Relaxed structures from a DFT study of W at the coincidence interface of Mo(110) with N-terminated TiN(111)

They can include metastable forms and reference structures, such as a clean host or a free molecule. Learned potentials proposed many of the starting structures, and made any amorphous part.

A slab (Mo83N52Ti39W), relaxed in r2SCAN with the first 40 atoms held:
175
Lattice="7.2762 2.5725 0 -1.819 12.8626 0 0 0 32.88" pbc="T T F"
Ti 1.447 0.794 12.41
Ti 2.827 3.326 12.444
Ti 5.783 3.336 12.438
Ti 1.125 11.125 12.406
Ti 4.052 11.103 12.439
Ti 2.544 13.684 12.387
Ti 5.472 13.695 12.376
Ti -0.108 3.313 12.483
Ti 4.223 5.902 12.506
Ti -0.28 8.522 12.495
Ti 5.615 8.504 12.55
Ti 1.272 5.947 12.568
Ti 2.655 8.497 12.605
N 1.364 2.379 13.618
N 4.292 2.438 13.577
N 1.12 12.862 13.637
N 5.439 15.36 13.578
N 2.763 4.922 13.72
N 5.657 4.893 13.733
N -0.326 10.363 13.742
N 4.077 12.933 13.737
N -0.099 4.889 13.768
N 4.308 7.502 13.803
N 2.532 10.395 13.789
N 5.403 10.395 13.829
N 1.118 7.726 13.937
Mo 1.327 3.854 15.044
Mo 4.039 3.883 15.068
Mo 5.771 6.43 15.09
Mo 2.882 6.502 15.072
Mo 1.113 11.383 15.127
Mo 5.624 13.909 15.115
Mo 2.06 1.147 15.241
Mo 6.667 3.719 15.226
Mo -0.511 8.806 15.199
Mo 3.935 11.397 15.161
Mo 2.918 13.994 15.183
Mo 0.17 6.25 15.302
Mo 4.79 8.903 15.285
Mo 2.164 9.014 15.379
W 4.221 5.972 5.554
N 5.658 5.132 6.34
N 2.818 5.125 6.368
N 4.18 7.595 6.398
N 1.362 2.545 6.515
N -0.299 10.198 6.522
N 2.652 10.185 6.549
N 1.096 12.787 6.491
N 4.038 12.777 6.503
N 5.425 15.39 6.494
N 4.311 2.554 6.558
N -0.181 5.063 6.624
N 1.277 7.617 6.628
N 5.566 10.184 6.559
Ti -0.082 1.622 7.315
Ti 2.832 1.605 7.303
Ti -0.378 11.917 7.294
Ti 2.562 11.922 7.313
Ti 5.499 11.924 7.333
Ti 3.975 14.469 7.305
Ti 1.316 4.199 7.381
Ti -0.246 6.809 7.406
Ti 1.154 9.379 7.372
Ti 4.098 9.387 7.408
Ti 4.27 4.085 7.578
Ti 2.607 6.866 7.659
Ti 5.758 6.853 7.666
N 1.429 0.803 8.761
N -0.11 3.369 8.821
N 2.816 3.39 8.809
N 5.773 3.387 8.783
N 1.153 11.05 8.813
N 4.091 11.044 8.829
N 2.55 13.643 8.781
N 5.486 13.64 8.786
N 1.301 5.931 8.887
N 4.225 5.943 8.901
N -0.248 8.482 8.872
N 2.706 8.489 8.877
N 5.625 8.498 8.874
Ti 5.428 15.362 9.949
Ti 1.376 2.503 9.96
Ti 4.324 2.475 9.986
Ti -0.319 10.204 9.997
Ti 2.632 10.184 10.029
Ti 1.103 12.771 9.958
Ti 4.027 12.765 9.971
Ti -0.133 5.09 10.091
Ti 2.79 5.082 10.091
Ti 5.704 5.075 10.058
Ti 1.237 7.645 10.125
Ti 5.59 10.188 10.059
Ti 4.183 7.628 10.155
N -0.052 1.632 11.2
N 2.87 1.633 11.178
N 4.279 4.197 11.245
N -0.352 11.936 11.168
N 2.583 11.931 11.199
N 5.524 11.927 11.236
N 3.996 14.494 11.173
N 1.331 4.205 11.291
N 5.688 6.783 11.318
N 1.184 9.364 11.303
N 4.117 9.36 11.335
N -0.214 6.791 11.354
N 2.722 6.785 11.356
Mo 2.978 2.504 17.338
Mo 5.726 2.487 17.34
Mo 0.255 2.51 17.375
Mo 2.096 5.072 17.389
Mo 4.803 5.09 17.383
Mo -0.626 12.754 17.374
Mo 2.092 12.762 17.408
Mo 4.813 12.761 17.418
Mo -0.649 5.046 17.469
Mo 1.173 7.621 17.496
Mo 3.904 7.617 17.485
Mo 0.252 10.205 17.455
Mo 2.997 10.227 17.521
Mo 5.716 10.213 17.494
Mo 2.078 1.203 19.627
Mo 1.195 3.768 19.638
Mo 3.917 3.772 19.626
Mo 6.637 3.774 19.619
Mo 2.972 14.067 19.646
Mo 0.269 6.334 19.683
Mo 3.003 6.337 19.664
Mo 5.734 6.333 19.655
Mo -0.665 8.913 19.678
Mo 2.073 8.918 19.695
Mo 4.811 8.908 19.698
Mo -1.585 11.499 19.653
Mo 1.14 11.496 19.664
Mo 3.877 11.499 19.679
Mo 0.253 2.48 21.862
Mo 2.975 2.484 21.877
Mo 5.702 2.478 21.883
Mo 2.085 5.042 21.887
Mo -0.645 5.051 21.89
Mo 4.806 5.051 21.866
Mo 1.173 7.625 21.896
Mo 3.902 7.624 21.898
Mo 0.259 10.214 21.884
Mo 2.987 10.204 21.889
Mo 5.716 10.212 21.902
Mo -0.66 12.783 21.866
Mo 2.078 12.8 21.882
Mo 4.808 12.787 21.887
Mo 2.096 1.182 24.102
Mo 1.183 3.772 24.11
Mo 3.929 3.757 24.127
Mo 6.632 3.785 24.051
Mo 0.26 6.34 24.139
Mo 2.994 6.34 24.14
Mo 5.735 6.341 24.149
Mo -0.67 8.911 24.117
Mo 4.799 8.91 24.144
Mo -1.586 11.519 24.122
Mo 1.15 11.481 24.062
Mo 3.857 11.506 24.134
Mo 2.984 14.064 24.147
Mo 2.056 8.915 24.156
Mo 0.344 2.427 26.23
Mo 3.054 2.565 26.188
Mo 4.865 5.045 26.212
Mo 2.102 5.057 26.235
Mo 0.155 10.247 26.236
Mo 2.917 10.21 26.215
Mo 5.684 10.194 26.236
Mo 4.73 12.677 26.201
Mo -0.643 5.042 26.26
Mo 1.159 7.635 26.258
Mo 3.897 7.625 26.258
Mo 0.58 12.748 26.401
Mo 5.345 15.37 26.406

A slab (Mo82N52Ti39W), relaxed in r2SCAN with the first 40 atoms held:
174
Lattice="7.2762 2.5725 0 -1.819 12.8626 0 0 0 32.88" pbc="T T F"
Ti 1.447 0.794 12.41
Ti 2.827 3.326 12.444
Ti 5.783 3.336 12.438
Ti 1.125 11.125 12.406
Ti 4.052 11.103 12.439
Ti 2.544 13.684 12.387
Ti 5.472 13.695 12.376
Ti -0.108 3.313 12.483
Ti 4.223 5.902 12.506
Ti -0.28 8.522 12.495
Ti 5.615 8.504 12.55
Ti 1.272 5.947 12.568
Ti 2.655 8.497 12.605
N 1.364 2.379 13.618
N 4.292 2.438 13.577
N 1.12 12.862 13.637
N 5.439 15.36 13.578
N 2.763 4.922 13.72
N 5.657 4.893 13.733
N -0.326 10.363 13.742
N 4.077 12.933 13.737
N -0.099 4.889 13.768
N 4.308 7.502 13.803
N 2.532 10.395 13.789
N 5.403 10.395 13.829
N 1.118 7.726 13.937
Mo 1.327 3.854 15.044
Mo 4.039 3.883 15.068
Mo 5.771 6.43 15.09
Mo 2.882 6.502 15.072
Mo 1.113 11.383 15.127
Mo 5.624 13.909 15.115
Mo 2.06 1.147 15.241
Mo 6.667 3.719 15.226
Mo -0.511 8.806 15.199
Mo 3.935 11.397 15.161
Mo 2.918 13.994 15.183
Mo 0.17 6.25 15.302
Mo 4.79 8.903 15.285
Mo 2.164 9.014 15.379
N 1.363 2.517 6.519
N 4.303 2.508 6.507
N 5.698 5.094 6.539
N -0.303 10.194 6.533
N 1.09 12.778 6.503
N 4.032 12.771 6.515
N 5.425 15.36 6.501
N -0.176 5.085 6.577
N 2.76 5.092 6.558
N 1.231 7.635 6.588
N 4.165 7.645 6.587
N 2.636 10.193 6.556
N 5.572 10.198 6.574
Ti -0.105 1.63 7.283
Ti 2.834 1.625 7.274
Ti 1.299 4.21 7.331
Ti 4.235 4.208 7.304
Ti -0.384 11.911 7.28
Ti 2.557 11.912 7.297
Ti 5.499 11.915 7.322
Ti 3.953 14.485 7.274
Ti -0.235 6.782 7.385
Ti 2.702 6.784 7.379
Ti 5.639 6.787 7.36
Ti 1.163 9.346 7.35
Ti 4.104 9.35 7.372
N 1.432 0.797 8.808
N 2.82 3.378 8.849
N 5.766 3.375 8.823
N 1.159 11.055 8.845
N 2.554 13.647 8.806
N 5.497 13.635 8.82
N -0.118 3.372 8.877
N 1.287 5.933 8.917
N 4.218 5.938 8.901
N -0.246 8.485 8.899
N 2.691 8.492 8.92
N 5.624 8.498 8.921
N 4.093 11.053 8.874
Ti 1.372 2.464 9.946
Ti 5.439 15.339 9.95
Ti 4.321 2.475 9.951
Ti 5.705 5.049 9.968
Ti 2.76 5.056 10.002
Ti -0.304 10.202 9.984
Ti 2.642 10.196 10.017
Ti 5.59 10.205 10.049
Ti 1.105 12.769 9.954
Ti 4.034 12.773 9.965
Ti -0.167 5.067 10.06
Ti 1.248 7.635 10.095
Ti 4.176 7.643 10.089
N -0.066 1.634 11.197
N 2.874 1.64 11.173
N 4.273 4.204 11.227
N -0.345 11.935 11.176
N 2.589 11.936 11.207
N 5.526 11.935 11.243
N 3.993 14.505 11.169
N 1.329 4.203 11.272
N -0.212 6.778 11.333
N 2.728 6.773 11.337
N 5.67 6.769 11.3
N 1.194 9.359 11.295
N 4.12 9.353 11.33
Mo 2.982 2.507 17.339
Mo 5.729 2.489 17.34
Mo 0.259 2.511 17.376
Mo 2.099 5.073 17.388
Mo 4.808 5.091 17.383
Mo -0.624 12.756 17.373
Mo 2.094 12.763 17.407
Mo 4.814 12.762 17.417
Mo -0.645 5.048 17.469
Mo 1.177 7.623 17.493
Mo 3.909 7.619 17.484
Mo 0.254 10.208 17.453
Mo 2.999 10.229 17.518
Mo 5.719 10.215 17.491
Mo 2.083 1.206 19.627
Mo 1.2 3.771 19.639
Mo 3.922 3.774 19.626
Mo 6.641 3.777 19.619
Mo 2.977 14.07 19.646
Mo 0.274 6.337 19.682
Mo 3.008 6.34 19.663
Mo 5.739 6.336 19.656
Mo -0.659 8.917 19.676
Mo 2.078 8.921 19.694
Mo 4.816 8.911 19.695
Mo -1.58 11.502 19.652
Mo 1.145 11.499 19.663
Mo 3.882 11.502 19.678
Mo 0.261 2.484 21.862
Mo 2.982 2.488 21.877
Mo 5.709 2.482 21.883
Mo 2.093 5.046 21.887
Mo -0.638 5.055 21.891
Mo 4.813 5.054 21.865
Mo 1.18 7.629 21.894
Mo 3.909 7.628 21.897
Mo 0.266 10.218 21.883
Mo 2.995 10.209 21.888
Mo 5.723 10.217 21.902
Mo -0.653 12.788 21.866
Mo 2.085 12.804 21.882
Mo 4.815 12.792 21.886
Mo 2.104 1.186 24.105
Mo 1.193 3.777 24.112
Mo 3.937 3.763 24.128
Mo 6.641 3.79 24.051
Mo 0.271 6.346 24.139
Mo 3.005 6.347 24.141
Mo 5.745 6.344 24.148
Mo -0.662 8.916 24.118
W 4.808 8.916 24.141
Mo -1.578 11.523 24.119
Mo 1.158 11.485 24.062
Mo 3.866 11.511 24.133
Mo 2.991 14.07 24.146
Mo 2.065 8.919 24.154
Mo 0.357 2.437 26.233
Mo 3.066 2.575 26.19
Mo 2.112 5.063 26.237
Mo 4.877 5.051 26.213
Mo 2.935 10.216 26.213
Mo 5.697 10.206 26.244
Mo 0.17 10.259 26.237
Mo 4.74 12.69 26.199
Mo -0.635 5.052 26.258
Mo 1.171 7.643 26.26
Mo 3.906 7.629 26.267
Mo 0.599 12.757 26.403
Mo 5.361 15.381 26.405

A slab (Mo82N52Ti39W), relaxed in r2SCAN with the first 40 atoms held:
174
Lattice="7.2762 2.5725 0 -1.819 12.8626 0 0 0 32.88" pbc="T T F"
Ti 1.447 0.794 12.41
Ti 2.827 3.326 12.444
Ti 5.783 3.336 12.438
Ti 1.125 11.125 12.406
Ti 4.052 11.103 12.439
Ti 2.544 13.684 12.387
Ti 5.472 13.695 12.376
Ti -0.108 3.313 12.483
Ti 4.223 5.902 12.506
Ti -0.28 8.522 12.495
Ti 5.615 8.504 12.55
Ti 1.272 5.947 12.568
Ti 2.655 8.497 12.605
N 1.364 2.379 13.618
N 4.292 2.438 13.577
N 1.12 12.862 13.637
N 5.439 15.36 13.578
N 2.763 4.922 13.72
N 5.657 4.893 13.733
N -0.326 10.363 13.742
N 4.077 12.933 13.737
N -0.099 4.889 13.768
N 4.308 7.502 13.803
N 2.532 10.395 13.789
N 5.403 10.395 13.829
N 1.118 7.726 13.937
Mo 1.327 3.854 15.044
Mo 4.039 3.883 15.068
Mo 5.771 6.43 15.09
Mo 2.882 6.502 15.072
Mo 1.113 11.383 15.127
Mo 5.624 13.909 15.115
Mo 2.06 1.147 15.241
Mo 6.667 3.719 15.226
Mo -0.511 8.806 15.199
Mo 3.935 11.397 15.161
Mo 2.918 13.994 15.183
Mo 0.17 6.25 15.302
Mo 4.79 8.903 15.285
Mo 2.164 9.014 15.379
N 1.363 2.516 6.52
N 4.303 2.508 6.508
N 5.699 5.094 6.539
N -0.303 10.194 6.534
N 1.09 12.778 6.503
N 4.032 12.771 6.515
N 5.425 15.36 6.501
N -0.176 5.084 6.578
N 2.76 5.092 6.559
N 1.231 7.635 6.588
N 4.164 7.645 6.588
N 2.636 10.193 6.556
N 5.572 10.198 6.575
Ti -0.105 1.63 7.284
Ti 2.834 1.625 7.274
Ti 1.299 4.21 7.332
Ti 4.235 4.208 7.304
Ti -0.384 11.911 7.281
Ti 2.557 11.912 7.298
Ti 5.499 11.915 7.322
Ti 3.953 14.485 7.274
Ti -0.235 6.782 7.385
Ti 2.702 6.784 7.38
Ti 5.639 6.787 7.361
Ti 1.163 9.346 7.351
Ti 4.104 9.349 7.373
N 1.432 0.797 8.808
N 2.82 3.378 8.85
N 5.766 3.375 8.823
N 1.159 11.055 8.846
N 2.554 13.647 8.806
N 5.497 13.635 8.821
N -0.118 3.372 8.877
N 1.287 5.933 8.917
N 4.218 5.938 8.902
N -0.246 8.485 8.899
N 2.691 8.492 8.921
N 5.624 8.498 8.921
N 4.093 11.053 8.874
Ti 1.372 2.464 9.946
Ti 5.439 15.339 9.95
Ti 4.321 2.475 9.952
Ti 5.705 5.049 9.968
Ti 2.76 5.056 10.002
Ti -0.304 10.201 9.985
Ti 2.642 10.196 10.018
Ti 5.59 10.205 10.05
Ti 1.105 12.769 9.955
Ti 4.034 12.773 9.965
Ti -0.167 5.067 10.061
Ti 1.248 7.635 10.095
Ti 4.176 7.643 10.089
N -0.066 1.634 11.197
N 2.874 1.64 11.174
N 4.273 4.204 11.227
N -0.345 11.934 11.176
N 2.589 11.936 11.207
N 5.526 11.936 11.243
N 3.993 14.505 11.169
N 1.328 4.203 11.272
N -0.212 6.778 11.333
N 2.728 6.773 11.338
N 5.67 6.769 11.3
N 1.194 9.359 11.295
N 4.12 9.353 11.33
Mo 2.981 2.507 17.338
Mo 5.728 2.489 17.34
Mo 0.259 2.512 17.374
Mo 2.099 5.074 17.387
Mo 4.807 5.091 17.384
Mo -0.624 12.756 17.374
Mo 2.094 12.763 17.406
Mo 4.815 12.762 17.417
Mo -0.646 5.048 17.469
Mo 1.176 7.623 17.494
Mo 3.909 7.619 17.484
Mo 0.254 10.207 17.452
Mo 3 10.229 17.52
Mo 5.719 10.215 17.491
Mo 2.082 1.207 19.624
Mo 1.2 3.771 19.639
Mo 3.921 3.776 19.624
Mo 6.641 3.777 19.619
Mo -1.579 11.501 19.65
Mo 2.977 14.07 19.644
Mo 0.274 6.338 19.683
Mo 3.007 6.341 19.665
Mo 5.739 6.337 19.656
Mo -0.66 8.917 19.679
Mo 2.078 8.92 19.694
Mo 4.817 8.911 19.698
Mo 1.145 11.499 19.662
Mo 3.883 11.501 19.677
Mo 0.259 2.486 21.862
Mo 2.985 2.488 21.878
Mo 5.71 2.486 21.876
Mo 2.092 5.047 21.889
Mo -0.636 5.055 21.893
Mo 4.813 5.059 21.865
Mo 1.179 7.63 21.898
Mo 3.909 7.629 21.9
Mo 0.267 10.217 21.883
Mo 2.995 10.206 21.887
Mo 5.724 10.216 21.904
Mo -0.653 12.788 21.862
Mo 2.084 12.802 21.876
Mo 4.812 12.793 21.887
Mo 6.635 3.788 24.048
Mo 2.1 1.188 24.094
Mo 1.194 3.775 24.118
Mo 3.938 3.766 24.123
Mo 0.268 6.346 24.142
Mo 3.002 6.349 24.144
Mo -0.663 8.92 24.123
Mo 4.809 8.914 24.148
Mo -1.573 11.524 24.111
Mo 1.164 11.488 24.059
Mo 3.864 11.508 24.13
Mo 5.744 6.346 24.153
Mo 2.065 8.92 24.159
W 2.993 14.069 24.16
Mo 0.358 2.431 26.226
Mo 3.122 2.538 26.17
Mo 2.112 5.068 26.233
Mo 4.871 5.055 26.218
Mo 2.935 10.213 26.221
Mo 5.696 10.197 26.233
Mo 0.163 10.259 26.232
Mo 4.684 12.721 26.182
Mo -0.63 5.049 26.265
Mo 1.166 7.643 26.263
Mo 3.907 7.632 26.264
Mo 0.612 12.75 26.385
Mo 5.335 15.382 26.389

A slab (Mo83N52Ti39W, net moment 1 μB), relaxed in r2SCAN with the first 40 atoms held:
175
Lattice="7.2762 2.5725 0 -1.819 12.8626 0 0 0 32.88" pbc="T T F"
Ti 1.447 0.794 12.41
Ti 2.827 3.326 12.444
Ti 5.783 3.336 12.438
Ti 1.125 11.125 12.406
Ti 4.052 11.103 12.439
Ti 2.544 13.684 12.387
Ti 5.472 13.695 12.376
Ti -0.108 3.313 12.483
Ti 4.223 5.902 12.506
Ti -0.28 8.522 12.495
Ti 5.615 8.504 12.55
Ti 1.272 5.947 12.568
Ti 2.655 8.497 12.605
N 1.364 2.379 13.618
N 4.292 2.438 13.577
N 1.12 12.862 13.637
N 5.439 15.36 13.578
N 2.763 4.922 13.72
N 5.657 4.893 13.733
N -0.326 10.363 13.742
N 4.077 12.933 13.737
N -0.099 4.889 13.768
N 4.308 7.502 13.803
N 2.532 10.395 13.789
N 5.403 10.395 13.829
N 1.118 7.726 13.937
Mo 1.327 3.854 15.044
Mo 4.039 3.883 15.068
Mo 5.771 6.43 15.09
Mo 2.882 6.502 15.072
Mo 1.113 11.383 15.127
Mo 5.624 13.909 15.115
Mo 2.06 1.147 15.241
Mo 6.667 3.719 15.226
Mo -0.511 8.806 15.199
Mo 3.935 11.397 15.161
Mo 2.918 13.994 15.183
Mo 0.17 6.25 15.302
Mo 4.79 8.903 15.285
Mo 2.164 9.014 15.379
W 5.627 8.506 5.547
N -0.239 5.133 6.398
N 4.241 7.681 6.41
N 5.597 10.116 6.41
N 1.367 2.539 6.51
N 4.312 2.509 6.491
N -0.309 10.173 6.521
N 1.099 12.774 6.491
N 4.055 12.757 6.511
N 5.433 15.361 6.486
N 2.756 5.109 6.551
N 5.708 5.133 6.589
N 1.23 7.607 6.64
N 2.683 10.169 6.604
Ti -0.081 1.604 7.314
Ti 2.847 1.618 7.29
Ti 4.238 4.177 7.329
Ti -0.382 11.916 7.295
Ti 2.55 11.939 7.327
Ti 3.96 14.491 7.294
Ti 1.342 4.174 7.371
Ti 2.715 6.758 7.428
Ti 1.151 9.368 7.378
Ti 5.49 11.961 7.37
Ti 5.671 6.647 7.642
Ti -0.102 6.839 7.705
Ti 4.003 9.421 7.656
N 1.422 0.795 8.769
N -0.107 3.386 8.831
N 2.816 3.383 8.789
N 5.764 3.364 8.792
N 1.156 11.05 8.823
N 4.112 11.053 8.837
N 2.548 13.636 8.769
N 5.495 13.62 8.772
N 1.292 5.935 8.854
N 4.213 5.952 8.856
N -0.244 8.487 8.854
N 2.71 8.486 8.892
N 5.634 8.5 8.922
Ti 1.355 2.48 9.961
Ti 4.311 2.482 9.959
Ti 5.71 5.029 10.023
Ti 2.774 5.085 10.023
Ti -0.302 10.189 10.003
Ti 1.094 12.777 9.965
Ti 4.024 12.757 9.975
Ti 5.434 15.332 9.953
Ti -0.166 5.083 10.134
Ti 1.285 7.657 10.133
Ti 2.632 10.214 10.066
Ti 5.599 10.187 10.135
Ti 4.207 7.661 10.158
N -0.063 1.619 11.202
N 2.866 1.639 11.166
N 4.266 4.195 11.233
N -0.348 11.93 11.172
N 2.58 11.946 11.216
N 3.986 14.501 11.162
N 1.339 4.201 11.276
N 5.68 6.763 11.317
N 1.191 9.368 11.318
N 5.525 11.942 11.25
N -0.193 6.789 11.355
N 2.738 6.775 11.354
N 4.112 9.36 11.353
Mo 2.98 2.505 17.337
Mo 5.726 2.488 17.34
Mo 0.257 2.511 17.374
Mo 2.097 5.073 17.389
Mo 4.805 5.09 17.383
Mo -0.625 12.755 17.374
Mo 2.092 12.762 17.408
Mo 4.814 12.761 17.418
Mo -0.648 5.047 17.469
Mo 1.174 7.621 17.496
Mo 3.906 7.618 17.484
Mo 0.253 10.206 17.455
Mo 2.999 10.227 17.521
Mo 5.717 10.214 17.494
Mo 2.08 1.205 19.627
Mo 1.198 3.77 19.638
Mo 3.92 3.773 19.626
Mo 6.639 3.776 19.619
Mo 2.974 14.069 19.646
Mo 0.272 6.336 19.683
Mo 3.005 6.339 19.664
Mo 5.737 6.335 19.655
Mo -0.662 8.915 19.679
Mo 2.076 8.919 19.695
Mo 4.814 8.909 19.698
Mo -1.583 11.5 19.653
Mo 1.143 11.498 19.663
Mo 3.879 11.502 19.68
Mo 0.256 2.483 21.862
Mo 2.979 2.487 21.877
Mo 5.705 2.481 21.883
Mo 2.089 5.045 21.887
Mo -0.641 5.054 21.891
Mo 4.81 5.054 21.866
Mo 1.177 7.628 21.895
Mo 3.906 7.627 21.898
Mo 0.263 10.217 21.883
Mo 2.991 10.207 21.889
Mo 5.719 10.215 21.902
Mo -0.656 12.786 21.865
Mo 2.081 12.803 21.883
Mo 4.811 12.789 21.887
Mo 2.1 1.185 24.104
Mo 1.188 3.776 24.111
Mo 3.933 3.762 24.126
Mo 6.636 3.789 24.05
Mo 0.264 6.345 24.139
Mo 2.999 6.345 24.14
Mo 5.74 6.345 24.15
Mo -0.665 8.915 24.116
Mo 4.804 8.914 24.144
Mo -1.582 11.523 24.12
Mo 1.155 11.484 24.062
Mo 3.861 11.51 24.134
Mo 2.987 14.068 24.147
Mo 2.061 8.919 24.156
Mo 0.353 2.433 26.231
Mo 3.062 2.573 26.189
Mo 2.108 5.063 26.235
Mo 4.873 5.05 26.211
Mo 2.925 10.214 26.215
Mo 5.69 10.2 26.236
Mo 0.163 10.253 26.236
Mo 4.738 12.683 26.201
Mo -0.638 5.048 26.26
Mo 1.165 7.64 26.259
Mo 3.903 7.63 26.258
Mo 0.593 12.754 26.402
Mo 5.358 15.377 26.406
